Relaxed point defects in YLa3O6 (Ia-3)

Each is one defect in a periodic cell, named by the atoms that it adds and removes. Nearby atoms may have rearranged, and its site needn't be the most stable one. Unless it was free, the lattice is the bulk crystal's, which may come from another functional.

O in place of one La atom (La23O49Y8, charge +1, atomic moments summing to 1.7 μB), loosely relaxed in r2SCAN:
80
Lattice="0 0 -11.191 0 11.191 0 11.191 0 0" pbc="T T T"
La 8.441 0.507 -11.15
La 2.793 10.854 -11.164
La 5.6 2.805 -10.87
La 0.101 8.399 -10.784
O 9.682 2.094 -10.008
O 3.891 1.386 -9.903
O 7.239 4.27 -9.923
O 1.72 6.96 -9.922
O 1.329 3.895 -9.833
O 6.85 7.308 -9.809
O 4.344 9.454 -9.796
O 6.948 1.294 -9.455
O 4.202 4.31 -9.495
O 9.779 6.953 -9.451
O 1.489 9.805 -9.504
O 9.538 9.93 -9.483
Y 2.855 2.83 -8.466
Y 8.38 2.82 -8.411
La 5.879 5.547 -8.381
La 0.348 5.557 -8.406
Y 8.188 8.194 -8.379
Y 2.814 8.395 -8.377
O 10.286 10.347 -8.372
La 5.254 11.186 -8.392
O 1.44 1.383 -7.348
O 9.805 4.348 -7.316
O 4.195 6.869 -7.279
O 10.033 9.504 -7.31
O 7.024 9.843 -7.325
O 4.314 1.727 -6.98
O 6.838 3.925 -6.954
O 1.269 7.298 -6.974
O 1.737 4.142 -6.906
O 7.297 6.958 -6.855
O 3.887 9.8 -6.858
O 9.226 1.548 -6.738
La 11.085 2.74 -5.978
La 5.571 8.395 -5.884
La 2.836 0.345 -5.567
La 8.391 5.231 -5.572
La 2.8 5.904 -5.585
La 8.378 10.925 -5.607
La 5.607 2.794 -5.241
La 0.101 8.385 -5.203
O 7.326 1.354 -4.274
O 1.292 1.711 -4.256
O 3.888 4.209 -4.315
O 9.504 7.014 -4.331
O 1.776 9.796 -4.294
O 9.92 3.869 -4.231
O 4.297 7.307 -4.199
O 6.893 9.487 -4.18
O 9.858 9.931 -3.997
O 4.235 1.271 -3.862
O 6.997 4.283 -3.85
O 1.381 6.931 -3.879
La 0.375 0.017 -2.806
La 5.98 0.01 -2.755
Y 2.798 2.793 -2.816
Y 8.43 2.808 -2.8
La 5.271 5.589 -2.799
La 10.85 5.605 -2.799
Y 2.826 8.4 -2.769
Y 8.432 8.424 -2.787
O 9.842 1.291 -1.753
O 1.403 4.329 -1.777
O 7.015 6.908 -1.751
O 4.237 9.905 -1.719
O 6.954 1.745 -1.356
O 4.313 3.864 -1.408
O 9.941 7.365 -1.358
O 1.292 9.456 -1.373
O 1.76 1.377 -1.323
O 9.471 4.251 -1.336
O 3.897 6.988 -1.29
O 7.434 9.826 -1.219
La 5.61 8.419 -0.372
La 0.025 2.815 -0.35
La 2.8 5.253 -0.049
La 8.41 5.932 -0.028

O in place of one La atom (La23O49Y8, charge -1), loosely relaxed in r2SCAN:
80
Lattice="0 0 -11.191 0 11.191 0 11.191 0 0" pbc="T T T"
La 8.435 5.977 -11.176
La 2.815 10.845 -11.175
La 5.573 2.834 -10.852
La 0.082 8.497 -10.757
O 3.877 1.41 -9.913
O 7.338 4.214 -9.914
O 1.719 6.947 -9.925
O 1.239 3.857 -9.829
O 6.891 7.312 -9.826
O 4.393 9.461 -9.822
O 9.507 10.105 -9.787
O 9.955 1.368 -9.733
O 1.567 9.784 -9.589
O 6.97 1.312 -9.512
O 4.202 4.336 -9.503
O 9.812 7.024 -9.469
O 10.014 0.084 -8.969
La 5.252 0.011 -8.404
Y 2.765 2.78 -8.383
La 0.348 5.63 -8.397
La 5.93 5.605 -8.417
Y 2.817 8.415 -8.409
Y 8.311 2.782 -8.298
Y 8.357 8.364 -8.283
O 9.782 4.326 -7.425
O 4.235 6.878 -7.316
O 6.949 9.907 -7.345
O 1.491 1.417 -7.233
O 4.347 1.749 -6.999
O 6.862 3.889 -6.993
O 1.327 7.331 -6.991
O 1.716 4.278 -6.935
O 7.287 6.958 -6.884
O 3.882 9.804 -6.903
O 9.686 9.12 -6.781
O 9.168 1.625 -6.66
La 11.159 2.712 -6.061
La 5.585 8.405 -5.937
La 2.761 0.356 -5.658
La 8.466 10.83 -5.691
La 8.428 5.237 -5.608
La 2.797 5.936 -5.615
La 5.616 2.767 -5.251
La 0.015 8.385 -5.263
O 7.302 1.358 -4.26
O 3.881 4.204 -4.323
O 9.46 6.944 -4.27
O 1.753 9.804 -4.289
O 1.263 1.726 -4.227
O 9.919 3.881 -4.222
O 4.317 7.32 -4.208
O 6.906 9.453 -4.219
O 4.206 1.284 -3.876
O 7.004 4.306 -3.885
O 9.837 9.909 -3.852
O 1.402 6.853 -3.849
Y 8.418 2.799 -2.851
La 5.934 11.169 -2.86
Y 2.788 2.783 -2.847
La 5.256 5.587 -2.81
La 10.844 5.594 -2.787
Y 2.798 8.39 -2.799
Y 8.435 8.39 -2.817
La 0.372 11.175 -2.815
O 9.802 1.297 -1.723
O 1.352 4.235 -1.719
O 7.005 6.871 -1.736
O 4.235 9.87 -1.748
O 6.865 1.75 -1.411
O 4.288 3.864 -1.413
O 9.927 7.358 -1.356
O 1.304 9.455 -1.392
O 1.732 1.39 -1.314
O 9.491 4.185 -1.256
O 3.871 6.953 -1.295
O 7.361 9.8 -1.267
La 0.049 2.751 -0.364
La 5.597 8.371 -0.365
La 8.286 0.406 -0.116
La 2.779 5.234 -0.019

O in place of one La atom (La23O49Y8, charge -3), loosely relaxed in r2SCAN:
80
Lattice="0 0 -11.191 0 11.191 0 11.191 0 0" pbc="T T T"
La 2.814 5.272 -11.183
La 8.428 5.976 -11.165
La 2.812 10.85 -11.155
La 8.456 0.438 -11.091
La 5.61 2.82 -10.834
La 0.01 8.501 -10.732
O 8.714 9.323 -10.489
O 9.694 2.117 -9.979
O 3.885 1.41 -9.884
O 7.268 4.255 -9.915
O 1.732 6.963 -9.903
O 1.328 3.897 -9.795
O 6.819 7.216 -9.817
O 4.4 9.473 -9.803
O 1.567 9.8 -9.573
O 4.209 4.323 -9.473
O 9.686 9.99 -9.513
O 6.956 1.314 -9.438
O 9.832 6.883 -9.431
La 5.252 0.025 -8.386
Y 2.792 2.794 -8.361
Y 8.402 2.813 -8.376
La 0.377 5.619 -8.376
La 5.922 5.589 -8.376
Y 2.808 8.439 -8.397
Y 8.383 8.381 -8.352
O 6.95 9.905 -7.357
O 9.829 4.361 -7.323
O 4.217 6.898 -7.298
O 1.531 1.415 -7.208
O 4.382 1.765 -6.961
O 1.333 7.35 -6.97
O 6.875 3.935 -6.928
O 1.753 4.276 -6.885
O 7.273 6.965 -6.861
O 3.886 9.821 -6.879
O 9.245 1.57 -6.732
O 9.659 9.073 -6.725
La 11.168 2.706 -6.044
La 5.612 8.408 -5.934
La 8.477 10.828 -5.711
La 2.79 0.385 -5.617
La 8.433 5.267 -5.59
La 2.814 5.962 -5.588
La 5.648 2.804 -5.222
La 0.019 8.411 -5.242
O 7.339 1.386 -4.263
O 3.903 4.243 -4.295
O 9.475 6.977 -4.258
O 6.925 9.478 -4.25
O 1.783 9.833 -4.265
O 1.286 1.753 -4.199
O 9.932 3.87 -4.218
O 4.33 7.345 -4.187
O 4.222 1.331 -3.853
O 7.015 4.322 -3.835
O 1.424 6.889 -3.842
O 9.858 9.944 -3.846
La 0.389 0.021 -2.783
La 5.994 0.019 -2.811
Y 2.804 2.812 -2.804
Y 8.443 2.8 -2.799
La 5.276 5.621 -2.784
La 10.854 5.611 -2.786
Y 2.817 8.42 -2.767
Y 8.445 8.44 -2.788
O 9.851 1.297 -1.715
O 1.42 4.337 -1.728
O 7.024 6.919 -1.736
O 4.232 9.909 -1.733
O 4.328 3.885 -1.388
O 9.955 7.331 -1.375
O 1.293 9.468 -1.37
O 7.301 9.869 -1.396
O 1.775 1.403 -1.298
O 6.934 1.755 -1.347
O 9.475 4.246 -1.306
O 3.918 7 -1.266
La 0.02 2.82 -0.312
La 5.679 8.447 -0.342

O in place of one La atom (La23O49Y8, charge -5), loosely relaxed in r2SCAN:
80
Lattice="0 0 -11.191 0 11.191 0 11.191 0 0" pbc="T T T"
La 2.847 5.25 -11.168
La 8.466 5.937 -11.175
La 2.811 10.815 -11.121
La 8.409 0.279 -10.93
La 5.661 2.817 -10.796
La 0.078 8.445 -10.765
O 9.608 9.724 -10.022
O 3.92 1.383 -9.899
O 9.726 2.1 -9.935
O 7.314 4.281 -9.9
O 6.925 9.966 -9.868
O 1.349 3.865 -9.795
O 1.803 6.908 -9.845
O 6.916 7.174 -9.82
O 4.24 9.35 -9.813
O 4.251 4.318 -9.454
O 9.86 6.855 -9.504
O 1.537 9.794 -9.537
O 6.957 1.497 -9.298
Y 8.308 8.64 -8.566
La 5.393 11.084 -8.493
Y 2.861 2.766 -8.35
Y 8.437 2.848 -8.355
La 0.385 5.602 -8.386
La 5.969 5.617 -8.358
Y 2.803 8.423 -8.393
O 9.868 4.387 -7.279
O 4.233 6.875 -7.265
O 1.568 1.403 -7.208
O 6.955 9.976 -7.115
O 1.322 7.301 -6.953
O 4.405 1.796 -6.94
O 6.898 3.969 -6.908
O 1.784 4.26 -6.88
O 3.914 9.798 -6.886
O 7.26 6.98 -6.84
O 9.699 9.181 -6.845
O 9.298 1.59 -6.71
La 0.021 2.709 -6.028
La 5.645 8.408 -5.896
La 8.524 10.849 -5.662
La 2.866 0.373 -5.644
La 8.441 5.292 -5.587
La 2.835 5.948 -5.58
La 0.025 8.432 -5.311
La 5.674 2.807 -5.22
O 3.925 4.239 -4.273
O 9.543 6.974 -4.303
O 1.822 9.828 -4.298
O 7.364 1.392 -4.237
O 1.344 1.754 -4.202
O 9.96 3.868 -4.21
O 4.354 7.332 -4.167
O 6.966 9.45 -4.196
O 9.92 9.92 -3.866
O 4.28 1.315 -3.841
O 7.041 4.334 -3.819
O 1.445 6.898 -3.85
La 0.427 0.014 -2.788
La 6.062 0.006 -2.77
Y 2.849 2.793 -2.788
Y 8.477 2.767 -2.763
La 10.9 5.594 -2.803
Y 2.871 8.412 -2.754
Y 8.492 8.426 -2.798
La 5.304 5.648 -2.74
O 9.908 1.306 -1.774
O 1.444 4.312 -1.733
O 7.062 6.935 -1.727
O 4.296 9.927 -1.708
O 4.36 3.879 -1.374
O 9.984 7.308 -1.402
O 1.362 9.467 -1.4
O 7.52 9.877 -1.431
O 1.814 1.383 -1.296
O 6.937 1.744 -1.327
O 9.516 4.222 -1.31
O 3.876 6.964 -1.285
La 0.016 2.762 -0.305
La 5.818 8.574 -0.216

O in place of one La atom (La23O49Y8, charge -2, atomic moments summing to 0.9 μB), loosely relaxed in r2SCAN:
80
Lattice="0 0 -11.191 0 11.191 0 11.191 0 0" pbc="T T T"
La 2.809 5.267 -11.188
La 8.42 5.965 -11.183
La 2.816 10.842 -11.153
La 8.431 0.515 -11.118
La 5.585 2.822 -10.834
La 0.039 8.465 -10.718
O 8.78 9.397 -10.326
O 9.682 2.128 -9.995
O 3.88 1.395 -9.876
O 7.248 4.266 -9.92
O 1.73 6.96 -9.898
O 1.324 3.895 -9.801
O 6.837 7.241 -9.804
O 4.393 9.464 -9.797
O 1.551 9.786 -9.571
O 4.202 4.32 -9.478
O 6.939 1.33 -9.442
O 9.809 6.873 -9.43
O 9.711 10.036 -9.421
La 5.259 0.017 -8.383
Y 2.791 2.791 -8.364
Y 8.389 2.83 -8.382
La 0.371 5.607 -8.374
La 5.898 5.572 -8.377
Y 2.821 8.424 -8.396
Y 8.299 8.269 -8.315
O 9.814 4.358 -7.327
O 4.217 6.889 -7.283
O 6.955 9.866 -7.344
O 1.523 1.411 -7.209
O 4.374 1.759 -6.963
O 1.333 7.346 -6.962
O 6.861 3.935 -6.938
O 1.74 4.265 -6.883
O 9.759 9.125 -6.903
O 3.886 9.822 -6.877
O 9.219 1.563 -6.751
O 7.262 6.949 -6.843
La 11.163 2.696 -6.051
La 5.585 8.409 -5.91
La 8.459 10.859 -5.718
La 2.802 0.391 -5.614
La 8.421 5.241 -5.582
La 2.812 5.949 -5.583
La 5.639 2.804 -5.222
La 0.065 8.416 -5.234
O 7.348 1.373 -4.278
O 3.903 4.238 -4.297
O 9.495 7 -4.302
O 1.782 9.819 -4.264
O 1.292 1.748 -4.202
O 9.926 3.878 -4.221
O 4.323 7.334 -4.176
O 6.927 9.481 -4.242
O 1.407 6.913 -3.855
O 9.868 9.943 -3.913
O 4.245 1.328 -3.843
O 7.011 4.314 -3.834
La 0.391 0.021 -2.787
La 6.012 0.017 -2.799
Y 2.811 2.811 -2.806
Y 8.45 2.807 -2.811
La 5.278 5.617 -2.782
La 10.85 5.618 -2.791
Y 2.826 8.415 -2.756
Y 8.452 8.446 -2.803
O 9.854 1.304 -1.728
O 1.413 4.341 -1.74
O 7.021 6.934 -1.744
O 4.256 9.901 -1.73
O 6.935 1.77 -1.352
O 4.324 3.889 -1.388
O 9.944 7.351 -1.371
O 1.293 9.456 -1.361
O 7.365 9.874 -1.35
O 1.774 1.398 -1.299
O 9.474 4.257 -1.321
O 3.918 6.998 -1.26
La 0.028 2.827 -0.329
La 5.669 8.441 -0.347

O in place of one La atom (La23O49Y8, charge -4, atomic moments summing to 0.9 μB), loosely relaxed in r2SCAN:
80
Lattice="0 0 -11.191 0 11.191 0 11.191 0 0" pbc="T T T"
La 2.844 5.265 -11.18
La 8.46 5.94 -11.158
La 2.841 10.822 -11.136
La 8.409 0.417 -11.022
La 5.634 2.831 -10.809
La 0.04 8.458 -10.738
O 9.729 2.099 -9.956
O 9.401 9.697 -10.027
O 3.929 1.379 -9.886
O 7.308 4.268 -9.901
O 1.767 6.94 -9.883
O 7.063 9.889 -9.853
O 1.352 3.875 -9.798
O 6.88 7.138 -9.82
O 4.325 9.402 -9.799
O 1.534 9.788 -9.554
O 4.238 4.32 -9.463
O 9.844 6.87 -9.459
O 6.96 1.48 -9.345
La 5.407 11.129 -8.45
Y 2.851 2.772 -8.356
Y 8.437 2.846 -8.358
La 0.395 5.606 -8.383
La 5.948 5.598 -8.361
Y 2.829 8.424 -8.394
Y 8.287 8.506 -8.429
O 9.864 4.386 -7.295
O 4.23 6.885 -7.271
O 1.572 1.409 -7.203
O 6.947 9.957 -7.109
O 4.429 1.764 -6.963
O 1.343 7.322 -6.966
O 6.905 3.957 -6.911
O 1.785 4.263 -6.882
O 7.265 6.986 -6.852
O 3.913 9.813 -6.896
O 9.704 9.147 -6.831
O 9.291 1.584 -6.723
La 0.014 2.711 -6.036
La 5.625 8.416 -5.888
La 8.527 10.845 -5.663
La 2.862 0.374 -5.631
La 8.45 5.281 -5.585
La 2.833 5.95 -5.576
La 0.042 8.423 -5.291
La 5.682 2.797 -5.22
O 3.933 4.235 -4.288
O 9.538 6.974 -4.289
O 1.829 9.825 -4.28
O 7.376 1.389 -4.243
O 1.333 1.752 -4.2
O 9.959 3.874 -4.213
O 4.349 7.33 -4.161
O 6.97 9.444 -4.196
O 9.927 9.925 -3.865
O 4.28 1.319 -3.845
O 7.043 4.33 -3.825
O 1.446 6.896 -3.844
La 0.437 0.008 -2.783
La 6.058 0.007 -2.793
Y 2.849 2.798 -2.798
Y 8.481 2.786 -2.785
La 5.304 5.636 -2.75
La 10.896 5.604 -2.793
Y 8.499 8.436 -2.796
Y 2.864 8.408 -2.746
O 9.895 1.299 -1.743
O 1.447 4.321 -1.735
O 7.067 6.932 -1.731
O 4.308 9.912 -1.71
O 4.352 3.887 -1.381
O 9.992 7.326 -1.369
O 1.351 9.455 -1.369
O 7.499 9.887 -1.43
O 1.818 1.386 -1.292
O 6.94 1.758 -1.337
O 9.512 4.231 -1.31
O 3.915 6.981 -1.267
La 0.039 2.79 -0.316
La 5.822 8.525 -0.263

O in place of one Y atom (La24O49Y7, charge +1), loosely relaxed in r2SCAN:
80
Lattice="0 0 -11.191 0 11.191 0 11.191 0 0" pbc="T T T"
La 8.375 0.346 -11.175
La 8.426 5.924 -11.189
La 5.617 2.862 -10.883
La 0.014 8.395 -10.843
O 4.252 1.147 -10.228
O 0.905 4.277 -10.094
O 7.456 4.23 -9.851
O 4.486 4.717 -9.904
O 1.768 7.057 -9.868
O 9.448 9.784 -9.931
O 9.921 1.708 -9.813
O 6.918 7.327 -9.823
O 4.343 9.412 -9.778
O 7.03 1.312 -9.401
O 9.827 6.9 -9.435
O 1.404 9.92 -9.45
La 5.247 11.182 -8.508
Y 8.425 2.785 -8.402
La 0.305 5.636 -8.437
La 5.956 5.614 -8.421
Y 2.807 8.403 -8.396
Y 8.38 8.392 -8.414
La 10.824 11.145 -8.397
O 3.069 3.233 -7.655
O 6.955 9.915 -7.373
O 4.219 6.904 -7.286
O 9.912 4.28 -7.237
O 6.875 3.817 -6.977
O 9.858 9.418 -6.979
O 1.085 0.872 -6.887
O 9.394 1.368 -6.87
O 3.759 2.247 -6.941
O 2.051 3.844 -6.886
O 7.344 6.99 -6.875
O 1.328 7.288 -6.938
O 3.932 9.908 -6.896
La 5.613 8.417 -5.97
La 11.133 2.636 -5.894
La 8.416 5.237 -5.619
La 2.851 6.003 -5.55
La 8.375 10.814 -5.602
La 2.734 0.241 -5.495
La 11.163 8.383 -5.26
La 5.634 2.843 -5.195
O 7.309 1.366 -4.324
O 3.887 4.226 -4.338
O 9.455 6.952 -4.308
O 1.701 9.763 -4.275
O 9.89 3.816 -4.23
O 4.287 7.314 -4.247
O 6.877 9.445 -4.211
O 1.273 1.707 -4.135
O 4.259 1.284 -3.946
O 6.953 4.278 -3.904
O 1.382 6.859 -3.888
O 9.794 9.878 -3.87
Y 2.788 2.772 -2.799
Y 8.393 2.767 -2.798
La 5.239 5.586 -2.78
La 10.837 5.569 -2.816
Y 2.781 8.378 -2.782
Y 8.387 8.378 -2.787
La 0.314 11.161 -2.759
La 5.942 11.179 -2.777
O 1.373 4.25 -1.866
O 4.207 9.867 -1.768
O 9.769 1.256 -1.748
O 6.982 6.858 -1.734
O 4.294 3.832 -1.468
O 6.905 1.737 -1.401
O 9.429 4.201 -1.353
O 3.841 6.977 -1.35
O 9.915 7.31 -1.383
O 1.281 9.429 -1.391
O 1.734 1.36 -1.272
O 7.31 9.79 -1.285
La 11.17 2.8 -0.369
La 5.589 8.339 -0.348
La 2.74 5.277 -0.04
La 2.82 10.84 -0.023

O in place of one Y atom (La24O49Y7, charge -1, atomic moments summing to 1.7 μB), loosely relaxed in r2SCAN:
80
Lattice="0 0 -11.191 0 11.191 0 11.191 0 0" pbc="T T T"
La 8.38 0.369 -11.173
La 5.604 2.855 -10.873
La 11.17 8.44 -10.873
O 4.289 1.1 -10.321
O 0.932 4.236 -10.033
O 7.457 4.243 -9.852
O 4.45 4.682 -9.852
O 1.676 7.055 -9.915
O 9.433 9.807 -9.916
O 9.925 1.718 -9.793
O 6.899 7.342 -9.823
O 4.247 9.321 -9.824
O 9.777 6.926 -9.481
O 1.363 9.917 -9.451
O 7.051 1.326 -9.422
La 0.222 5.684 -8.486
La 5.26 11.172 -8.476
Y 8.398 2.796 -8.401
La 5.959 5.603 -8.411
Y 2.781 8.383 -8.414
Y 8.363 8.408 -8.406
La 10.83 11.163 -8.376
O 3.294 3.585 -7.366
O 6.962 9.87 -7.36
O 4.199 6.849 -7.282
O 2.079 3.898 -7.241
O 9.928 4.286 -7.236
O 1.135 0.994 -6.962
O 6.918 3.873 -6.967
O 9.864 9.428 -6.974
O 7.343 6.99 -6.879
O 1.267 7.214 -6.94
O 3.827 9.727 -6.909
O 4.633 1.359 -6.772
O 9.386 1.375 -6.842
La 5.585 8.404 -5.982
La 11.092 2.637 -5.89
La 2.827 0.301 -5.594
La 8.396 5.238 -5.592
La 8.325 10.82 -5.597
La 2.833 6.04 -5.529
La 5.604 2.772 -5.246
La 11.163 8.405 -5.245
O 3.796 4.213 -4.388
O 7.326 1.369 -4.283
O 9.447 6.983 -4.306
O 4.268 7.319 -4.251
O 1.713 9.786 -4.298
O 1.277 1.748 -4.174
O 9.888 3.834 -4.213
O 6.843 9.456 -4.206
O 6.976 4.32 -3.861
O 1.362 6.889 -3.868
O 9.778 9.903 -3.877
O 4.216 1.307 -3.799
La 0.339 0.009 -2.801
Y 2.779 2.779 -2.789
Y 8.377 2.789 -2.795
La 5.226 5.567 -2.8
La 10.821 5.583 -2.802
Y 2.768 8.405 -2.792
Y 8.363 8.399 -2.796
La 5.918 0.025 -2.75
O 1.345 4.279 -1.82
O 6.948 6.871 -1.752
O 4.195 9.858 -1.764
O 9.783 1.271 -1.745
O 4.29 3.862 -1.474
O 6.91 1.761 -1.386
O 3.83 6.973 -1.358
O 9.881 7.334 -1.393
O 1.26 9.448 -1.416
O 1.703 1.365 -1.282
O 9.424 4.219 -1.327
O 7.307 9.801 -1.276
La 11.166 2.809 -0.363
La 5.554 8.351 -0.357
La 2.736 5.279 -0.028
La 8.382 5.945 -0.022
La 2.808 10.829 -0.021

O in place of one Y atom (La24O49Y7, charge -3), loosely relaxed in r2SCAN:
80
Lattice="0 0 -11.191 0 11.191 0 11.191 0 0" pbc="T T T"
La 5.597 2.827 -10.889
La 0.036 8.375 -10.876
O 4.236 1.142 -10.262
O 0.885 4.268 -10.054
O 7.442 4.201 -9.929
O 4.462 4.673 -9.874
O 1.732 7.03 -9.902
O 6.951 7.32 -9.851
O 4.321 9.347 -9.859
O 9.463 9.761 -9.945
O 9.936 1.672 -9.841
O 7.055 1.265 -9.498
O 9.828 6.901 -9.463
O 1.398 9.904 -9.502
La 5.982 5.58 -8.451
La 5.294 11.171 -8.473
Y 8.401 2.757 -8.439
Y 2.829 8.378 -8.423
Y 8.408 8.37 -8.421
La 10.851 11.135 -8.396
La 0.282 5.629 -8.343
O 9.75 4.217 -7.407
O 6.998 9.836 -7.378
O 4.259 6.847 -7.342
O 1.144 0.881 -6.965
O 6.881 3.843 -7.005
O 1.372 7.451 -6.985
O 9.883 9.401 -6.987
O 9.357 1.31 -6.921
O 7.375 6.958 -6.905
O 3.892 9.718 -6.919
O 4.704 1.32 -6.748
O 1.588 4.233 -6.739
La 5.616 8.363 -5.991
La 11.126 2.645 -5.91
O 0.711 4.939 -5.732
La 8.421 5.183 -5.655
La 2.869 0.299 -5.621
La 2.842 6.006 -5.555
La 8.36 10.797 -5.627
La 5.618 2.758 -5.263
La 0.041 8.396 -5.265
O 9.47 6.947 -4.356
O 7.346 1.337 -4.293
O 3.878 4.22 -4.349
O 1.77 9.803 -4.292
O 1.302 1.709 -4.172
O 9.795 3.734 -4.233
O 4.337 7.338 -4.213
O 6.892 9.42 -4.227
O 6.985 4.306 -3.875
O 9.819 9.88 -3.886
O 4.246 1.293 -3.783
O 1.406 6.969 -3.803
La 10.888 5.509 -2.945
La 0.37 -0.001 -2.806
Y 2.81 2.779 -2.821
Y 8.378 2.769 -2.809
La 5.249 5.559 -2.809
Y 8.421 8.346 -2.825
Y 2.813 8.4 -2.796
La 5.956 11.173 -2.779
O 1.37 4.261 -1.857
O 9.796 1.255 -1.762
O 4.249 9.859 -1.752
O 7.014 6.838 -1.749
O 4.299 3.842 -1.473
O 6.902 1.715 -1.398
O 9.465 4.2 -1.371
O 9.95 7.28 -1.441
O 1.294 9.449 -1.411
O 1.729 1.368 -1.288
O 3.856 6.964 -1.329
O 7.352 9.76 -1.312
La 11.183 2.812 -0.367
La 5.605 8.329 -0.368
La 8.406 0.325 -0.016
La 2.731 5.262 -0.02
La 8.477 5.91 -0.027
La 2.843 10.83 -0.024

O in place of one Y atom (La24O49Y7, charge -5), loosely relaxed in r2SCAN:
80
Lattice="0 0 -11.191 0 11.191 0 11.191 0 0" pbc="T T T"
La 8.447 5.992 -11.18
La 8.443 0.41 -11.145
La 5.613 2.909 -10.879
La 0.023 8.451 -10.85
O 4.283 1.197 -10.308
O 0.948 4.298 -10.093
O 7.445 4.284 -9.889
O 4.45 4.731 -9.864
O 1.703 7.136 -9.858
O 9.464 9.843 -9.897
O 9.92 1.812 -9.838
O 6.915 7.378 -9.832
O 4.259 9.43 -9.825
O 1.357 10.041 -9.684
O 7.072 1.362 -9.464
O 9.805 6.956 -9.45
La 5.309 0.025 -8.476
Y 8.426 2.828 -8.402
La 5.935 5.652 -8.414
Y 8.399 8.443 -8.403
La 0.324 5.606 -8.345
La 10.996 11.17 -8.258
Y 2.607 8.627 -8.236
O 6.986 9.907 -7.375
O 9.713 4.347 -7.325
O 4.239 6.878 -7.258
O 1.229 1.429 -7.194
O 6.847 3.916 -6.978
O 1.301 7.246 -6.966
O 9.373 1.383 -6.887
O 7.348 7.016 -6.903
O 9.75 9.441 -6.944
O 4.06 9.793 -6.903
O 1.325 9.934 -6.929
O 4.676 1.39 -6.78
O 1.338 4.5 -6.487
La 5.602 8.403 -5.959
La 11.163 2.823 -5.912
La 2.714 0.327 -5.808
La 8.371 5.292 -5.605
La 2.783 5.963 -5.585
La 8.349 10.866 -5.623
La 0.174 8.596 -5.392
La 5.585 2.779 -5.255
O 7.352 1.418 -4.268
O 3.886 4.232 -4.329
O 9.401 7.022 -4.308
O 1.284 1.732 -4.188
O 9.841 3.93 -4.187
O 4.347 7.359 -4.181
O 6.889 9.5 -4.191
O 1.852 9.912 -4.173
O 1.401 7.003 -3.858
O 9.828 9.971 -3.882
O 6.974 4.347 -3.841
O 4.268 1.358 -3.733
La 10.849 5.676 -2.885
La 0.386 0.041 -2.796
La 5.957 0.057 -2.756
Y 2.8 2.818 -2.833
Y 8.397 2.848 -2.796
La 5.239 5.613 -2.801
Y 2.825 8.446 -2.808
Y 8.418 8.439 -2.827
O 1.364 4.35 -1.874
O 9.803 1.329 -1.752
O 4.269 9.89 -1.757
O 6.99 6.914 -1.729
O 4.276 3.901 -1.452
O 6.935 1.811 -1.377
O 9.917 7.378 -1.413
O 1.3 9.456 -1.415
O 1.729 1.436 -1.296
O 9.446 4.285 -1.331
O 3.86 7.02 -1.312
O 7.341 9.845 -1.255
La -0.001 2.875 -0.375
La 5.575 8.401 -0.326
La 2.859 10.884 -0.058
La 2.73 5.357 -0.005

O in place of one Y atom (La24O49Y7, charge -2, atomic moments summing to 0.9 μB), loosely relaxed in r2SCAN:
80
Lattice="0 0 -11.191 0 11.191 0 11.191 0 0" pbc="T T T"
La 5.601 2.835 -10.896
La 0.034 8.381 -10.883
O 4.247 1.141 -10.265
O 0.89 4.261 -10.051
O 7.45 4.201 -9.924
O 4.462 4.664 -9.871
O 1.727 7.028 -9.899
O 4.318 9.351 -9.855
O 9.463 9.76 -9.946
O 9.93 1.675 -9.841
O 6.951 7.318 -9.85
O 7.051 1.276 -9.489
O 9.83 6.898 -9.464
O 1.403 9.908 -9.494
La 5.978 5.579 -8.452
La 5.296 11.173 -8.469
Y 8.404 2.751 -8.435
La 0.281 5.628 -8.36
Y 2.829 8.377 -8.425
Y 8.406 8.371 -8.42
La 10.843 11.129 -8.404
O 9.756 4.214 -7.392
O 6.997 9.84 -7.373
O 4.261 6.849 -7.345
O 1.135 0.876 -6.951
O 6.886 3.845 -7
O 1.369 7.43 -6.986
O 9.884 9.4 -6.989
O 9.357 1.309 -6.924
O 7.371 6.959 -6.905
O 3.891 9.722 -6.923
O 4.678 1.339 -6.76
O 1.601 4.22 -6.751
La 5.618 8.368 -5.984
La 11.116 2.626 -5.902
O 0.723 4.916 -5.758
La 2.874 0.289 -5.617
La 8.416 5.195 -5.643
La 2.856 6.016 -5.557
La 8.362 10.798 -5.622
La 5.615 2.759 -5.265
La 0.038 8.401 -5.264
O 3.875 4.221 -4.355
O 9.475 6.947 -4.353
O 7.342 1.339 -4.297
O 1.774 9.803 -4.29
O 1.304 1.719 -4.177
O 9.805 3.729 -4.239
O 4.339 7.334 -4.21
O 6.895 9.422 -4.225
O 6.99 4.306 -3.875
O 9.823 9.877 -3.886
O 4.242 1.291 -3.791
O 1.406 6.96 -3.813
La 10.884 5.521 -2.933
La 0.367 0.001 -2.811
Y 2.805 2.783 -2.82
Y 8.376 2.766 -2.808
La 5.255 5.562 -2.802
Y 2.814 8.398 -2.793
Y 8.42 8.351 -2.825
La 5.957 11.172 -2.781
O 9.795 1.253 -1.76
O 1.367 4.265 -1.849
O 4.249 9.861 -1.75
O 7.013 6.842 -1.746
O 4.296 3.841 -1.472
O 6.904 1.714 -1.398
O 9.464 4.202 -1.372
O 9.948 7.28 -1.436
O 1.294 9.453 -1.413
O 1.729 1.371 -1.289
O 3.857 6.964 -1.327
O 7.349 9.762 -1.312
La 11.179 2.808 -0.369
La 5.608 8.329 -0.366
La 8.405 0.321 -0.021
La 2.736 5.268 -0.018
La 8.47 5.91 -0.03
La 2.842 10.836 -0.03
